Relaxed structures: amorphous Al56B25Si19 oxide

A learned potential made each cell by melting and quenching, and DFT then relaxed it at 0 K.

A cell of the glass, with its volume free (Al22B10O62Si7), relaxed in r2SCAN+rVV10:
101
Lattice="10.4299 0 0 0 10.4299 0 0 0 10.4299" pbc="T T T"
B 6.718 7.536 0.1
O 7.837 6.776 0.175
O 7.536 3.419 0.33
O 8.82 9.609 0.579
O 7 0.603 0.832
O 6.602 8.716 0.838
B 7.463 9.739 0.754
O 9.702 1.711 0.933
Al 0.742 2.932 1.005
O 4.769 2.244 1.099
O 2.412 4.029 1.157
O 5.199 4.751 1.224
O 2.342 7.914 1.574
Al 8.426 2.788 1.677
Al 2.509 5.903 1.736
Si 5.866 1.246 1.778
O 9.898 3.959 1.838
Al 3.272 2.702 1.987
O 1.675 1.96 2.209
B 1.656 8.914 2.245
O 0.314 8.786 2.358
O 0.938 5.752 2.461
O 5.029 0.169 2.56
O 6.9 2.306 2.593
B 10.241 5.071 2.603
Si 4.935 4.758 2.784
O 2.295 9.966 2.83
O 3.904 6.104 3.054
B 9.826 9.385 3.202
O 3.996 3.528 3.358
O 10.071 0.264 3.636
O 9.356 5.457 3.617
O 8.834 8.594 3.647
Al 1.448 0.951 3.721
O 6.2 4.724 3.798
Al 3.885 10.156 3.783
O 8.76 2.963 4.115
Al 6.951 3.006 4.315
Al 9.463 7.126 4.296
O 3.41 8.292 4.269
O 3.121 1.235 4.402
B 3.959 6.886 4.364
O 7.485 0.778 4.742
O 0.642 7.345 4.789
B 6.171 0.762 4.943
Al 9.206 1.333 4.887
O 0.601 2.086 4.88
O 5.266 6.954 4.929
O 5.579 2.034 4.959
O 5.318 10.076 4.988
Al 8.959 4.506 5.201
Si 2.024 7.925 5.221
O 2.895 6.411 5.325
O 1.544 9.653 5.333
Al 3.876 2.627 5.406
B 0.968 3.208 5.551
O 2.253 3.636 5.612
Al 5.996 5.283 5.604
O 7.342 4.094 5.788
O 8.751 6.349 5.752
Al 5.687 8.546 5.79
O 4.533 4.412 6.048
O 7.375 8.551 5.992
O 10.395 3.986 6.196
O 9.27 1.148 6.609
Al 2.969 5.07 6.609
B 1.657 9.677 6.677
Si 7.907 7.303 6.817
O 2.176 8.244 6.923
O 6.536 6.352 7.033
O 3.871 2.005 7.065
O 4.717 8.786 7.217
O 1.5 0.095 7.634
B 9.172 1.504 7.876
O 1.77 4.86 7.944
O 3.886 6.391 7.878
Si 3.557 7.996 7.917
O 8.651 7.724 8.119
O 9.07 2.873 8.236
Al 0.115 4.096 8.178
Al 5.577 6.069 8.52
Si 4.285 2.136 8.597
O 9.265 0.616 8.912
O 9.297 5.176 8.88
O 6.37 4.637 8.99
O 5.815 2.132 9.087
Al 7.988 3.98 9.155
Al 2.17 10.423 9.238
O 3.931 3.679 9.279
O 2.885 8.689 9.252
O 3.358 1.143 9.494
Al 9.189 6.858 9.516
O 0.9 3.39 9.71
Al 2.406 4.455 9.669
O 5.653 7.288 9.709
O 0.276 7.449 9.927
Al 5.636 3.54 10.302
Al 1.871 7.636 10.303
Si 9.786 0.336 10.404
O 2.657 6.081 10.382
O 0.913 10.339 10.415

A cell of the glass, with its volume free (Al21B9O61Si8), relaxed in r2SCAN+rVV10:
99
Lattice="10.4476 0 0 0 10.4476 0 0 0 10.4476" pbc="T T T"
O 1.152 6.809 0.316
O 9.425 7.456 0.404
B 0.258 7.845 0.429
O 0.702 9.177 0.389
Al 6.908 6.018 0.482
O 6.156 4.319 0.657
O 4.238 2.816 0.837
O 8.629 2.853 0.837
Al 3.062 1.372 0.944
Al 0.051 2.191 0.876
Al 2.677 6.255 1.022
O 10.081 0.593 1.347
Al 4.112 8.897 1.263
O 5.822 9.089 1.427
O 1.746 2.26 1.601
B 0.406 10 1.581
Si 5.4 3.505 1.911
B 8.939 3.553 1.999
O 3.44 10.42 1.998
O 2.271 5.011 2.059
O 6.783 6.687 2.097
O 3.478 7.449 2.174
O 10.243 3.367 2.332
O 6.201 2.276 2.446
Si 6.725 8.33 2.473
Al 1.525 3.673 2.724
O 1.023 9.611 2.705
O 8.157 4.34 2.756
O 8.184 8.874 2.819
O 5.048 4.699 2.893
Al 2.466 10.066 3.539
Al 5.839 6.039 3.705
O 9.794 7.521 3.847
O 5.942 7.927 3.893
Al 3.275 7.232 3.952
B 8.734 8.379 3.997
O 6.088 0.167 4.145
Al 6.129 1.857 4.154
O 2.003 3.38 4.347
Si 8.236 4.173 4.404
O 3.593 8.974 4.404
O 1.739 6.787 4.481
O 4.452 2.283 4.589
O 2.161 0.836 4.81
O 7.483 2.823 4.791
O 7.163 5.423 4.785
Al 5.309 9.327 4.842
O 4.422 6.262 4.873
Si 2.94 2.305 5.019
Si 0.494 7.613 4.987
O 9.62 4.526 5.122
O 8.24 8.646 5.212
O 0.815 9.125 5.376
Al 0.888 0.247 6.068
B 6.885 5.439 6.278
O 9.993 1.24 6.429
O 10.413 6.841 6.377
O 5.749 4.498 6.57
Al 4.394 5.761 6.568
Al 7.381 8.26 6.64
O 5.98 9.476 6.56
O 2.86 2.337 6.706
O 6.612 6.725 6.675
Al 9.762 5.012 6.826
O 6.32 1.849 6.85
O 7.91 4.638 7.017
O 3.063 4.712 6.999
Si 6.805 3.322 7.444
B 3.043 3.496 7.467
O 1.736 0.164 7.634
Si 6.035 0.39 7.566
O 0.128 3.699 7.761
O 4.179 6.968 7.802
B 0.082 7.249 7.757
Al 9.637 1.75 8.023
O 8.431 8.568 7.981
O 4.63 0.51 8.282
Al 3.033 1.146 8.334
O 0.743 8.239 8.318
O 9.955 6.149 8.369
O 8.148 2.7 8.48
B 8.469 9.805 8.494
O 7.291 0.105 8.557
O 9.64 0.031 8.836
O 3.277 3.053 8.784
O 6.005 3.588 8.905
B 0.351 3.547 9.109
Al 0.965 9.834 9.075
Si 4.466 7.011 9.36
O 0.258 2.198 9.482
Al 4.484 3.916 9.846
O 6.014 6.893 9.768
O 2.444 0.593 9.937
Al 7.572 3.546 10.003
O 0.415 4.381 10.15
O 3.798 5.592 10.123
Al 9.921 5.882 10.117
O 8.268 5.191 10.201
O 3.687 8.186 10.163

A cell of the glass, with its volume free (Al22B10O62Si7), relaxed in r2SCAN+rVV10:
101
Lattice="10.4127 0 0 0 10.4127 0 0 0 10.4127" pbc="T T T"
O 8.088 6.346 0.033
O 4.317 4.663 0.062
O 7.338 9.023 0.207
O 1.164 10.387 0.157
Al 0.556 8.742 0.314
B 6.204 2.044 0.517
O 7.197 2.953 0.46
O 1.596 2.856 0.675
Al 3.314 7.774 0.881
O 0.891 5.632 0.952
O 4.144 9.695 0.976
Al 0.138 4.087 1.315
O 5.347 1.911 1.523
Si 4.604 5.156 1.595
Al 7.758 5.657 1.637
Al 8.189 8.48 1.597
O 6.156 5.204 1.75
O 10.01 8.279 1.717
O 3.789 6.489 1.936
B 1.568 2.402 2.021
O 2.135 8.637 2.096
O 2.322 1.323 2.341
O 8.91 4.488 2.336
Al 3.003 10.187 2.272
O 7.731 7.085 2.647
O 0.695 3.122 2.736
O 4.188 3.98 2.691
O 8.478 1.875 2.881
O 7.93 9.452 2.994
Al 0.736 8.125 3.095
Al 5.316 2.55 3.181
Si 8.457 3.36 3.477
Al 7.688 0.578 3.668
O 5.892 0.912 3.772
O 6.764 3.568 3.796
O 3.453 10.058 3.991
Al 7.31 8.067 4.109
O 2.153 5.046 4.165
Al 3.624 4.243 4.344
O 5.749 8.821 4.266
O 0.614 9.318 4.394
O 0.698 6.901 4.466
Si 5.028 10.167 4.592
O 4.167 2.61 4.722
O 9.094 3.614 4.904
B 1.525 5.885 4.97
Al 2.038 9.958 5.217
O 8.049 0.133 5.276
O 4.995 4.964 5.323
O 3.982 7.082 5.346
O 8.58 7.775 5.31
B 5.147 6.369 5.449
Al 6.565 4.013 5.539
O 6.413 6.818 5.55
Al 10.271 8.086 5.757
O 2.006 1.119 5.98
O 4.705 0.235 6.088
Al 3.735 1.709 6.221
O 7.012 2.469 6.263
O 1.708 5.78 6.344
O 2.391 8.613 6.274
B 3.494 7.827 6.412
Si 8.911 0.212 6.575
O 7.71 4.885 6.605
Al 7.972 6.633 6.596
O 9.686 1.658 6.699
Al 8.742 3.299 6.669
O 10.029 9.496 6.839
Al 1.016 2.28 7.042
O 9.855 6.615 7.015
O 2.764 3.092 7.151
O 0.056 3.916 7.206
Si 0.547 5.478 7.44
O 4.866 2.36 7.624
O 4.2 7.658 7.555
B 3.958 3.417 7.779
O 7.777 0.071 7.859
Al 6.62 1.733 7.859
O 4.3 4.641 8.186
O 7.562 7.376 8.31
O 7.956 2.841 8.424
O 0.982 1.508 8.623
B 4.458 8.19 8.777
O 4.951 9.489 8.843
O 1.089 5.63 8.942
Al 7.998 9.026 9.043
O 6.178 5.631 9.172
Al 10.264 0.359 9.348
B 4.956 5.05 9.333
B 7.262 6.424 9.38
O 9.762 9.071 9.426
O 3.569 1.183 9.685
O 6.058 1.14 9.819
Si 8.535 2.722 9.95
O 4.294 7.462 9.884
Si 4.701 0.132 10.043
Al 1.976 1.504 10.08
O 9.037 1.213 10.156
B 1.215 6.176 10.189
O 9.606 3.819 10.288
O 1.728 7.513 10.253

A cell of the glass, with its volume free (Al22B10O62Si7), relaxed in r2SCAN+rVV10:
101
Lattice="10.6181 0 0 0 10.6181 0 0 0 10.6181" pbc="T T T"
Al 0.394 1.03 0.415
O 5.029 3.93 0.537
O 7.348 0.946 0.566
O 1.593 8.88 0.748
O 1.705 4.426 0.794
Al 5.071 5.741 0.828
O 3.338 6.251 0.853
Si 9.3 7.578 0.974
O 7.725 7.871 0.963
O 9.584 5.968 1.22
B 2.157 5.604 1.296
O 10.062 0.056 1.372
O 1.257 2.149 1.362
Al 4.375 2.272 1.403
B 1.901 3.271 1.479
Si 4.292 9.87 1.57
Al 2.446 7.75 1.67
O 3.796 0.705 1.905
O 5.906 9.713 1.95
Al 6.977 0.576 2.184
O 1.523 6.366 2.221
Al 6.555 8.064 2.169
B 9.491 9.846 2.214
O 3.12 3.284 2.292
O 9.816 8.497 2.258
O 5.855 2.162 2.43
O 5.673 6.483 2.424
O 3.696 8.639 2.398
B 9.649 5.448 2.464
O 10.289 4.349 2.923
O 8.448 10.375 2.999
O 9.009 6.167 3.486
O 7.28 8.307 3.806
Al 3.296 3.653 3.99
O 6.551 0.652 4.132
Si 5.972 2.177 4.093
Al 5.339 6.326 4.207
O 6.926 3.41 4.401
O 3.995 5.205 4.442
Al 0.169 4.771 4.539
Si 8.218 7.142 4.463
O 4.359 2.359 4.628
Al 7.762 10.038 4.722
O 1.788 3.989 4.763
O 4.883 7.878 4.811
O 7.05 6.047 5.028
O 0.922 6.351 5.051
O 9.219 8.019 5.352
Al 7.705 4.399 5.582
Al 2.366 5.526 5.71
O 4.092 10.359 5.735
O 8.859 0.259 5.781
O 9.475 4.676 5.812
Si 4.992 9.044 5.878
Al 0.274 7.763 5.962
Al 4.205 1.398 6.235
O 1.615 8.8 6.202
O 6.577 9.454 6.207
O 5.859 1.829 6.556
O 3.474 6.165 6.843
O 7.209 3.724 7.086
O 1.325 4.768 7.124
B 4.551 6.831 7.239
Si 9.418 0.438 7.266
O 3.064 2.15 7.347
O 4.318 8.3 7.257
B 6.296 2.796 7.413
Al 10.208 5.19 7.431
O 10.335 1.75 7.475
O 5.779 6.415 7.502
O 10.359 6.947 7.484
Al 2.633 9.021 7.545
O 10.03 9.668 7.806
Al 2.32 3.68 8.002
Al 7.093 9.707 7.953
O 8.047 0.611 8.288
O 7.815 8.155 8.412
O 3.537 10.457 8.402
O 9.921 3.845 8.616
Al 9.619 8.149 8.553
B 10.532 2.444 8.729
O 5.766 2.775 8.699
O 8.402 5.533 8.683
Al 6.942 6.609 8.81
O 3.622 4.369 8.902
Al 2.608 1.261 9.024
O 1.34 2.608 9.036
O 1.887 8.543 9.027
O 5.786 10.008 8.967
B 8.633 4.246 9.137
B 4.536 10.007 9.342
Si 4.635 3.399 9.637
O 9.905 1.74 9.846
O 1.512 0.141 9.949
Al 8.102 1.666 9.872
O 7.917 3.422 9.87
B 1.674 9.316 10.109
O 3.815 2.043 10.209
O 5.96 6.389 10.185
O 9.962 7.945 10.201
O 4.123 9.609 10.577

A cell of the glass, with its volume free (Al21B9O61Si8), relaxed in r2SCAN+rVV10:
99
Lattice="10.5705 0 0 0 10.5705 0 0 0 10.5705" pbc="T T T"
Si 3.451 1.392 0.012
O 7.013 6.199 0.04
O 4.804 8.007 0.166
O 4.274 0.069 0.289
Al 5.273 6.315 0.432
O 9.623 6.842 0.574
O 2.231 6.647 0.666
O 7.582 8.62 0.728
O 10.445 0.019 0.879
Si 8.081 7.131 0.881
O 7.004 3.469 0.984
O 0.862 4.625 1.004
O 7.709 0.88 1.381
O 2.782 1.922 1.402
Al 4.517 9.357 1.418
Al 10.558 6.045 1.794
Al 1.698 3.244 1.927
Al 7.547 9.828 1.927
B 0.182 0.776 1.977
O 0.099 2.205 1.992
Si 7.1 2.237 1.985
O 4.763 6.131 2.027
O 3.343 4.165 2.056
Al 2.507 7.303 2.333
O 7.834 6.672 2.441
O 3.232 8.817 2.378
O 5.873 9.723 2.529
O 5.668 1.9 2.73
O 0.693 7.458 2.671
B 4.047 5.227 2.801
Al 4.187 2.777 2.909
O 9.511 5.046 2.901
O 0.529 0.11 3.096
O 8.12 2.72 3.223
Al 10.502 9.042 3.158
O 8.708 9.317 3.165
Al 9.924 3.25 3.332
B 8.316 5.727 3.276
O 1.125 3.761 3.598
O 3.059 6.091 3.613
O 4.906 4.348 3.694
O 2.967 2.37 4.077
Al 5.858 10.251 4.212
O 7.714 5.503 4.446
B 2.194 3.405 4.486
O 7.392 0.51 4.725
Al 6.161 4.823 4.814
O 6.613 8.746 4.936
O 10.238 8.757 4.9
Al 7.943 2.16 4.969
O 9.717 2.672 5.001
Al 8.354 9.451 4.984
O 4.335 10.485 4.971
O 2.008 9.014 5.14
Al 3.298 5.702 5.364
O 2.471 4.195 5.544
O 5.133 6.082 5.567
O 6.83 3.413 5.669
B 0.786 8.652 5.713
Si 3.274 9.741 5.874
Al 5.779 7.67 5.995
O 4.188 8.431 6.511
Al 10.204 2.77 6.678
O 8.617 9.558 6.737
O 2.795 6.534 6.808
O 8.505 2.134 6.99
O 0.671 8.271 6.985
Al 7.731 3.877 7.156
O 2.703 10.525 7.161
O 0.957 1.926 7.275
O 9.649 4.355 7.3
O 7.009 7.735 7.299
O 7.179 5.471 7.444
B 3.452 7.499 7.407
B 7.774 6.651 7.607
Al 9.889 8.942 7.828
Si 1.614 0.718 8.097
O 9.092 6.807 8.06
O 6.79 0.552 8.165
Al 7.263 9.448 8.167
Si 7.774 1.719 8.482
Si 9.783 5.361 8.643
O 0.386 10.293 8.589
O 7.019 3.177 8.667
O 3.661 7.675 8.733
O 5.661 9.03 8.784
O 0.727 5.654 9.11
O 8.778 9.296 9.184
B 4.726 8.348 9.364
O 2.3 1.219 9.456
O 8.991 1.559 9.482
O 8.849 4.669 9.709
O 2.858 4.377 9.805
Al 9.725 0.064 9.906
B 4.148 3.927 9.949
O 5.18 4.85 9.962
O 4.436 2.61 10.062
Al 7.134 4.367 10.09
Si 1.744 5.395 10.358

A cell of the glass, with its volume free (Al22B10O62Si7), relaxed in r2SCAN+rVV10:
101
Lattice="10.3405 0 0 0 10.3405 0 0 0 10.3405" pbc="T T T"
O 6.683 1.086 0.023
O 4.726 6.551 0.444
O 5.6 3.826 0.528
Al 7.401 4.422 0.661
Al 4.231 4.91 0.703
O 2.5 7.884 0.725
Si 4.142 7.982 0.745
O 8.189 8.29 0.939
O 1.928 0.446 0.968
O 1.999 2.809 1.018
Al 0.074 3.135 0.983
B 2.751 1.587 1.118
Al 5.741 2.092 1.053
O 4.057 1.552 1.178
O 9.297 4.58 1.289
O 0.374 8.566 1.425
O 9.151 0.258 1.731
O 7.6 2.837 1.671
Al 2.007 9.206 1.905
Si 9.231 8.983 1.961
O 3.35 4.942 2.199
O 4.116 8.743 2.226
O 0.981 4.934 2.338
B 9.973 5.256 2.29
O 10.086 2.382 2.588
O 6.77 4.92 2.571
B 9.34 1.225 2.659
B 2.265 4.846 2.971
O 5.738 2.329 3.1
Si 6.996 3.376 3.085
O 6.24 7.145 3.093
O 9.324 6.06 3.165
B 6.247 5.877 3.494
Al 5.309 8.48 3.552
O 9.162 8.86 3.612
O 1.729 9.411 3.619
O 6.409 9.854 3.612
O 8.831 1.103 3.914
Al 5.558 0.973 4.215
O 2.352 4.643 4.331
O 7.85 3.377 4.463
Al 9.621 2.685 4.617
O 5.796 5.361 4.633
Al 7.991 9.954 4.638
O 3.968 0.649 4.665
Si 9.685 6.171 4.782
Al 0.421 8.922 4.846
Al 3.015 9.612 4.859
O 0.559 7.185 5.006
O 4.262 8.29 5.044
O 0.987 2.457 5.114
O 10.158 4.58 5.06
O 6.826 1.061 5.491
Si 1.364 3.988 5.455
O 8.459 6.584 5.684
O 9.653 10.064 5.788
O 5.365 3.294 6.023
Al 7.203 2.746 6.131
O 7.387 9.118 6.115
O 1.79 9.279 6.06
Al 5.688 5.142 6.345
O 9.011 2.26 6.359
Al 4.51 7.514 6.664
O 6.108 6.825 6.892
Al 7.677 7.566 6.884
Si 9.579 0.832 6.986
O 1.667 4.376 6.984
O 4.027 5.762 6.969
B 5.072 2.552 7.144
Al 6.725 0.125 7.17
O 7.164 4.263 7.193
O 6.09 1.796 7.633
O 3.87 2.755 7.745
Al 2.053 9.562 7.73
O 0.604 0.787 7.8
O 5.538 9.387 7.801
O 3.229 0.481 8.032
O 9.19 5.052 8.03
Al 2.759 5.251 8.03
O 3.505 8.338 7.95
O 8.315 0.594 8.07
B 8.108 4.303 8.219
B 3.11 1.777 8.291
O 8.165 7.903 8.536
B 4.556 9.055 8.637
O 1.611 6.44 8.766
Al 0.168 5.433 9.019
O 2.136 2.165 9.195
O 1.112 9.291 9.222
O 7.946 3.469 9.353
Al 0.879 0.748 9.623
Al 8.109 1.645 9.617
O 3.129 4.385 9.662
O 0.783 4.04 9.878
B 2.083 3.441 9.981
Si 8.292 7.256 9.998
O 4.613 9.08 9.992
O 9.906 6.763 10.068
Al 1.06 7.741 10.056
O 9.854 1.752 10.184
O 7.395 5.966 10.209
